Relaxed surfaces of Pb2As2O7 (C2/m)

Miller indices refer to the conventional cell with roughly a = 7.3 Å, b = 9.8 Å, c = 5.0 Å, beta = 100.0°. A slab's termination, or an adsorbate's site, needn't be the most stable one. Unless it was free, the lattice is the bulk crystal's, which may come from another functional.

A (010) slab (6 As, 21 O and 6 Pb atoms), relaxed in r2SCAN with the first 11 atoms held:
33
Lattice="4.9474 0 0 1.2999 7.2711 0 0 0 28.4318" pbc="T T F"
Pb 0.65 3.636 12.263
O 4 1.777 12.804
O 2.247 5.494 12.804
O 2.474 0 14.216
As 3.122 1.626 14.216
O 1.79 2.657 14.216
O 4.458 4.615 14.216
As 3.125 5.645 14.216
O 4 1.777 15.628
O 2.247 5.494 15.628
Pb 0.65 3.636 16.169
Pb 0 0 7.425
O 1.68 1.774 7.781
O 4.567 5.498 7.781
O 3.91 1.026 9.196
As 2.509 2.003 9.195
As 3.738 5.268 9.195
O 2.337 6.246 9.196
O 3.124 3.636 9.394
O 1.67 1.769 10.624
O 4.578 5.503 10.624
Pb 0 0 11.191
Pb 0 0 17.241
O 1.67 1.769 17.808
O 4.578 5.503 17.808
O 3.124 3.636 19.038
O 3.91 1.026 19.236
As 2.509 2.003 19.237
As 3.738 5.268 19.237
O 2.337 6.246 19.236
O 1.68 1.774 20.65
O 4.567 5.498 20.65
Pb 0 0 21.007

A (001) slab (6 As, 21 O and 6 Pb atoms), relaxed in r2SCAN with the first 13 atoms held:
33
Lattice="6.2585 0 0 -1.8997 5.9632 0 0 0 29.0305" pbc="T T F"
Pb 3.243 1.126 12.08
Pb 0.089 3.431 12.08
O 5.539 1.408 13.325
O -0.34 5.705 13.325
O 2.116 2.895 13.374
As 0.241 0.33 14.163
O 3.588 4.909 14.515
As 2.576 3.524 14.867
O 0.701 0.96 15.656
O 3.537 2.446 15.705
O 1.257 4.113 15.705
Pb 2.729 0.423 16.95
Pb -0.425 2.728 16.95
Pb 0.638 4.07 7.474
O 0.204 1.956 8.142
O 2.6 4.147 8.467
O -0.281 5.588 8.856
As 0.69 0.914 9.359
O 5.49 0.227 10.052
As 3.007 4.504 10.064
O 1.369 1.773 10.633
O 4.113 3.458 10.709
O 1.664 4.812 11.019
O -0.746 5.006 18.011
O 4.963 0.397 18.321
O 1.448 2.081 18.397
O 3.586 3.627 18.979
As 4.169 5.313 18.967
As 2.128 2.941 19.671
O 1.199 4.23 20.174
O -1.683 5.671 20.563
O 2.613 1.898 20.889
Pb 0.28 5.748 21.557

A (110) slab (4 As, 14 O and 4 Pb atoms), relaxed in r2SCAN with the first 10 atoms held:
22
Lattice="4.9474 0 0 0.65 6.2247 0 0 0 24.8566" pbc="T T F"
O 1.597 4.041 10.095
As 2.475 5.275 10.797
Pb 4.947 2.516 11.288
O 3.808 4.673 11.634
O 0.947 0.108 11.745
O 3.35 1.87 13.112
O 1.14 3.529 13.223
Pb 4.947 5.687 13.569
As 2.472 2.928 14.059
O 3.35 4.162 14.761
O 2.409 1.421 7.216
O 4.611 5.324 7.726
Pb 1.017 3.247 7.767
As 3.413 0.571 8.237
O 4.579 1.685 8.813
O 2.418 0.277 9.683
O 1.88 1.701 15.174
O 4.666 0.293 16.043
As 0.884 1.406 16.62
O 0.336 2.878 17.13
Pb 3.93 4.955 17.089
O 1.888 0.557 17.641

A (021) slab (6 As, 21 O and 6 Pb atoms), relaxed in r2SCAN with the first 13 atoms held:
33
Lattice="7.3864 0 0 2.8225 7.0177 0 0 0 25.1061" pbc="T T F"
O 1.583 1.881 10.716
O 8.626 5.137 10.883
O 4.456 0.898 11.732
Pb 6.516 5.611 12.155
As 1.28 1.445 12.299
O 4.933 3.532 12.43
O 6.951 1.69 12.553
O 4.405 6.865 12.676
As 5.236 1.934 12.807
Pb 2.823 4.786 12.951
O 2.059 2.482 13.375
O 8.099 5.26 14.223
O 4.933 1.499 14.39
O 4.906 5.778 7.347
O 8.831 4.525 8.223
Pb 7.729 2.585 8.711
As 5.118 5.188 8.837
O 6.228 0.2 9.095
O 5.677 3.586 9.095
Pb 4.107 1.238 9.435
As 9.309 5.58 9.428
O 3.616 5.241 9.809
O 6.116 6.158 9.833
O 3.222 4.239 15.273
O 5.723 5.157 15.297
Pb 2.409 2.141 15.671
As 7.416 4.817 15.678
O 7.674 3.179 16.011
O 3.661 6.812 16.011
As 4.22 5.209 16.269
Pb 6.173 0.795 16.395
O 7.894 5.872 16.883
O 4.433 4.62 17.759
